Relaxed structures: P-3m1 Nd2O2Se(0001) on R-3c Al2O3(0001)

4 cells of Nd2O2Se(0001) on 3 of Al2O3(0001), with [2-1-10] along [10-10]; the film is strained by +3.1% and +3.1% in the plane and −2.7% along its normal. The learned potential PET-MAD placed the film on the substrate, for up to three pairs of terminations. DFT then relaxed up to 6 Å on each side of the interface, with the rest of the substrate held and the rest of the film rigid, and the same atoms of each slab alone.

The interface (48 Al, 24 Nd, 96 O and 12 Se atoms), relaxed in r2SCAN+rVV10:
180
Lattice="0 8.2256 0 -7.1236 -4.1128 0 0 0 50.4" pbc="T T F"
Al -2.374 -1.37 6.809
Al -4.748 2.742 6.809
Al 0.001 2.742 6.809
O -6.32 -2.845 7.002
O -4.053 -1.332 7.001
O -6.249 0.062 7.002
O -1.5 0.062 7.002
O -3.945 1.268 7.002
O -6.427 2.781 7.001
O -1.678 2.781 7.001
O -3.874 4.175 7.002
O -1.571 5.381 7.002
Al -2.374 1.37 7.884
Al -4.749 5.483 7.884
Al 0 5.483 7.884
Al -4.749 0 8.148
Al 0 0 8.148
Al -2.374 4.112 8.148
O -5.489 -1.463 9.148
O -3.112 0.089 9.149
O -5.646 1.371 9.149
O -0.896 1.371 9.149
O -3.115 2.649 9.148
O -5.486 4.202 9.149
O -0.737 4.202 9.149
O -3.271 5.484 9.149
O -0.74 6.762 9.148
Al -4.749 2.741 10.023
Al 0 2.741 10.023
Al -2.374 6.854 10.023
Al -4.749 -2.742 10.48
Al -2.375 1.371 10.48
Al 0 5.484 10.48
O -6.396 -2.631 11.326
O -3.829 -1.371 11.326
O -6.396 -0.111 11.326
O -1.647 -0.111 11.326
O -4.022 1.482 11.326
O -6.203 2.742 11.326
O -1.454 2.742 11.326
O -4.022 4.001 11.326
O -1.647 5.595 11.326
Al -4.749 0 12.164
Al 0 0 12.164
Al -2.374 4.113 12.164
Al -2.374 -1.371 12.646
Al -4.749 2.742 12.646
Al 0 2.742 12.646
O -5.476 -1.259 13.484
O -3.295 0 13.484
O -5.476 1.26 13.484
O -0.727 1.259 13.484
O -3.102 2.853 13.484
O -5.669 4.113 13.484
O -0.92 4.113 13.484
O -3.102 5.372 13.484
O -0.727 6.966 13.484
Al -4.749 -2.742 14.322
Al -2.374 1.371 14.322
Al 0 5.484 14.322
Al -4.749 0 14.805
Al 0 0 14.805
Al -2.374 4.113 14.805
O -6.203 -2.742 15.643
O -4.022 -1.482 15.643
O -6.396 0.111 15.643
O -1.647 0.111 15.643
O -3.829 1.371 15.643
O -6.396 2.63 15.643
O -1.647 2.631 15.643
O -4.022 4.224 15.643
O -1.454 5.484 15.643
Al -2.374 -1.371 16.481
Al -4.749 2.742 16.481
Al 0 2.742 16.481
Al -4.749 -2.742 16.964
Al -2.374 1.371 16.964
Al 0 5.484 16.964
O -5.669 -1.371 17.802
O -3.102 -0.111 17.802
O -5.476 1.482 17.802
O -0.727 1.482 17.802
O -3.295 2.742 17.802
O -5.476 4.001 17.802
O -0.727 4.001 17.802
O -3.102 5.595 17.802
O -0.92 6.855 17.802
Al -4.751 -0.015 18.637
Al -7.109 4.119 18.636
Al -2.386 4.122 18.634
Al -2.366 -1.357 19.125
Al -4.742 2.728 19.125
Al -0.015 2.742 19.125
O -6.406 -2.844 19.928
O -4.007 -1.255 19.931
O -3.832 4.1 19.928
O -6.223 0.02 19.956
O -6.403 2.827 19.957
O -1.621 5.382 19.956
O -1.492 0.009 20.059
O -3.994 1.288 20.061
O -1.636 2.818 20.054
Al -4.751 -2.742 20.893
Al 0 5.485 20.885
Al -2.371 1.372 21.123
Al -4.707 -0.012 21.231
Al -0.01 0.042 21.23
Al -2.404 4.086 21.222
O -5.418 -1.426 22
O -5.554 4.245 22
O -3.277 5.401 22.001
O -5.652 1.263 22.175
O -0.833 4.271 22.171
O -0.641 6.815 22.181
O -3.17 0.016 22.274
O -0.802 1.364 22.258
O -3.143 2.74 22.26
Al -7.02 -1.27 22.546
Al -4.877 2.786 22.545
Al -2.348 6.71 22.556
O -6.663 -0.905 24.27
Nd -7.11 1.389 24.322
O -5.33 2.921 24.276
O -2.231 6.213 24.281
O -2.346 1.411 24.815
Nd -3.254 3.45 25.045
Nd -3.63 -0.39 25.095
Nd -0.142 1.19 25.112
Se -4.727 -2.719 26.87
Se -4.794 1.445 27.034
Se -1.1 3.481 27.032
Se -1.186 7.477 27.024
Nd -5.914 -0.651 28.985
Nd -2.361 1.394 28.977
Nd -5.932 3.449 28.985
Nd -2.354 5.493 28.987
O -7.108 -2.719 29.56
O -3.546 -0.663 29.56
O -7.108 1.394 29.56
O -3.546 3.45 29.56
O -5.923 -0.663 31.302
O -2.361 1.393 31.302
O -5.923 3.449 31.302
O -2.361 5.506 31.302
Nd -7.108 -2.719 31.876
Nd -3.546 -0.663 31.876
Nd -7.108 1.393 31.876
Nd -3.546 3.45 31.876
Se -4.731 -2.721 33.847
Se -1.169 -0.665 33.847
Se -4.731 1.392 33.847
Se -1.169 3.448 33.847
Nd -5.919 -0.663 35.818
Nd -2.357 1.393 35.818
Nd -5.919 3.45 35.818
Nd -2.357 5.506 35.818
O -7.108 -2.719 36.392
O -3.546 -0.663 36.392
O -7.108 1.394 36.392
O -3.546 3.45 36.392
O -5.923 -0.663 38.134
O -2.361 1.393 38.134
O -5.923 3.449 38.134
O -2.361 5.506 38.134
Nd -7.108 -2.719 38.708
Nd -3.546 -0.663 38.708
Nd -7.108 1.393 38.708
Nd -3.546 3.45 38.708
Se -4.731 -2.718 40.772
Se -1.169 -0.661 40.772
Se -4.731 1.395 40.772
Se -1.169 3.452 40.772
Nd -5.922 -0.662 42.836
Nd -2.36 1.394 42.836
Nd -5.922 3.451 42.836
Nd -2.36 5.507 42.836
O -7.11 -2.72 43.367
O -3.548 -0.663 43.367
O -7.11 1.393 43.367
O -3.548 3.45 43.367

The strained slab of P-3m1 Nd2O2Se(0001) alone (24 Nd, 24 O and 12 Se atoms), relaxed in r2SCAN+rVV10:
60
Lattice="0 8.2256 0 -7.1236 -4.1128 0 0 0 33.6" pbc="T T F"
O -5.917 -0.656 7.449
O -2.355 1.4 7.449
O -5.917 3.456 7.449
O -2.355 5.513 7.449
Nd -7.103 -2.712 7.98
Nd -3.541 -0.655 7.98
Nd -7.103 1.401 7.98
Nd -3.541 3.458 7.98
Se -4.729 -2.713 9.972
Se -1.167 -0.656 9.972
Se -4.729 1.4 9.972
Se -1.167 3.457 9.972
Nd -5.917 -0.657 11.957
Nd -2.355 1.399 11.957
Nd -5.917 3.456 11.957
Nd -2.355 5.512 11.957
O -7.103 -2.712 12.538
O -3.541 -0.656 12.538
O -7.103 1.401 12.538
O -3.541 3.457 12.538
O -5.918 -0.656 14.28
O -2.356 1.4 14.28
O -5.918 3.456 14.28
O -2.356 5.513 14.28
Nd -7.104 -2.712 14.854
Nd -3.542 -0.656 14.854
Nd -7.104 1.401 14.854
Nd -3.542 3.457 14.854
Se -4.727 -2.714 16.826
Se -1.165 -0.657 16.826
Se -4.727 1.399 16.826
Se -1.165 3.455 16.826
Nd -5.915 -0.656 18.796
Nd -2.353 1.4 18.796
Nd -5.915 3.457 18.796
Nd -2.353 5.513 18.796
O -7.103 -2.712 19.37
O -3.541 -0.656 19.37
O -7.103 1.401 19.37
O -3.541 3.457 19.37
O -5.918 -0.656 21.112
O -2.356 1.4 21.112
O -5.918 3.456 21.112
O -2.356 5.513 21.112
Nd -7.104 -2.712 21.686
Nd -3.542 -0.656 21.686
Nd -7.104 1.401 21.686
Nd -3.542 3.457 21.686
Se -4.726 -2.711 23.751
Se -1.165 -0.654 23.751
Se -4.726 1.402 23.751
Se -1.165 3.459 23.751
Nd -5.918 -0.655 25.814
Nd -2.356 1.401 25.814
Nd -5.918 3.458 25.814
Nd -2.356 5.514 25.814
O -7.105 -2.712 26.346
O -3.544 -0.656 26.346
O -7.105 1.4 26.346
O -3.544 3.457 26.346
